Relaxed structures from a DFT study of the aqueous cleavage of the Si-O bond of Si(NH2)2(OH)-OSiH3 (a cluster model of silicon oxynitride) by F⁻; 3 further explicit waters

They can include metastable forms and fragments. Learned potentials proposed many of the starting structures.

The reactants' complex (1 F, 14 H, 2 N, 5 O and 2 Si atoms, charge -1, singlet), relaxed in B3LYP-D4 in a continuum of water:
24
pbc="F F F"
N 0.392 1.222 -1.42
Si 0.299 -0.401 -0.845
N -1.361 -0.673 -0.46
O 1.234 -0.658 0.459
O 0.865 -1.439 -1.992
Si 1.562 -2.902 -2.259
F 1.184 0.848 2.472
O 0.218 2.809 0.984
O -1.207 0.299 3.452
O -2.313 1.53 1.114
H 1.228 1.48 -1.945
H -0.426 1.571 -1.923
H -2.016 -0.69 -1.244
H -1.551 -1.483 0.133
H 1.201 -0.048 1.271
H 2.929 -2.938 -1.684
H 1.637 -3.114 -3.723
H 0.751 -3.983 -1.644
H 0.617 2.154 1.614
H 0.332 2.365 0.108
H -0.28 0.476 3.148
H -1.744 0.695 2.734
H -2.031 0.764 0.551
H -1.522 2.115 1.1

The products' complex (1 F, 14 H, 2 N, 5 O and 2 Si atoms, charge -1, singlet), relaxed in B3LYP-D4 in a continuum of water:
24
pbc="F F F"
N 0.876 0.211 -0.939
Si 1.384 0.819 0.902
N 2.219 -0.698 1.109
O 2.089 2.127 0.109
O -2.257 0.279 -0.14
Si -2.75 1.245 -1.326
F 1.907 1.368 2.44
O -1.19 -2.026 -0.594
O 0.2 -2.646 1.737
O -0.203 0.954 1.34
H 0.317 0.917 -1.425
H 1.701 0.049 -1.524
H 0.915 -1.974 1.603
H 2.913 -0.737 1.853
H 2.527 2.744 0.713
H -3.55 0.532 -2.372
H -1.606 1.885 -2.061
H -3.606 2.379 -0.853
H -0.363 -2.525 0.941
H -1.694 -1.155 -0.447
H 0.323 -0.657 -0.946
H -1.759 -2.582 -1.144
H 2.567 -1.204 0.296
H -0.959 0.694 0.728

An intermediate (1 F, 14 H, 2 N, 5 O and 2 Si atoms, charge -1, singlet), relaxed in B3LYP-D4 in a continuum of water:
24
pbc="F F F"
N -0.12 1.158 -1.201
Si -0.572 -0.517 -0.897
N 0.57 -1.646 -0.185
O -2.109 -1.057 -1.373
O -1.199 -0.096 0.713
Si -2.686 -0.173 1.374
F 0.07 -0.926 -2.489
O 2.836 -0.334 0.828
O 2.517 1.897 -0.797
O 0.773 0.776 2.453
H -0.133 1.434 -2.182
H -0.628 1.851 -0.654
H 0.935 -2.367 -0.805
H 0.285 -2.066 0.698
H -2.125 -1.386 -2.283
H -3.685 0.66 0.651
H -2.59 0.348 2.764
H -3.216 -1.561 1.452
H 2.891 0.466 0.257
H 2.066 -0.833 0.432
H 1.563 1.609 -0.942
H 2.929 1.843 -1.672
H 0.05 0.489 1.848
H 1.579 0.431 2.012
